Relaxed surfaces of Pb2SeBr2 (P-3m1)

Miller indices refer to the conventional cell with roughly a = 4.5 Å, c = 10.3 Å. A slab's termination, or an adsorbate's site, needn't be the most stable one. Unless it was free, the lattice is the bulk crystal's, which may come from another functional.

A (0001) slab (4 Br, 4 Pb and 2 Se atoms), relaxed in r2SCAN+rVV10:
10
Lattice="4.3713 0 0 -2.1857 3.7857 0 0 0 31.1801" pbc="T T F"
Br 0 2.524 7.209
Pb 2.186 1.262 8.895
Se 0 0 10.667
Pb 0 2.524 12.442
Br 2.186 1.262 14.125
Br 0 2.524 17.055
Pb 2.186 1.262 18.738
Se 0 0 20.513
Pb 0 2.524 22.285
Br 2.186 1.262 23.971
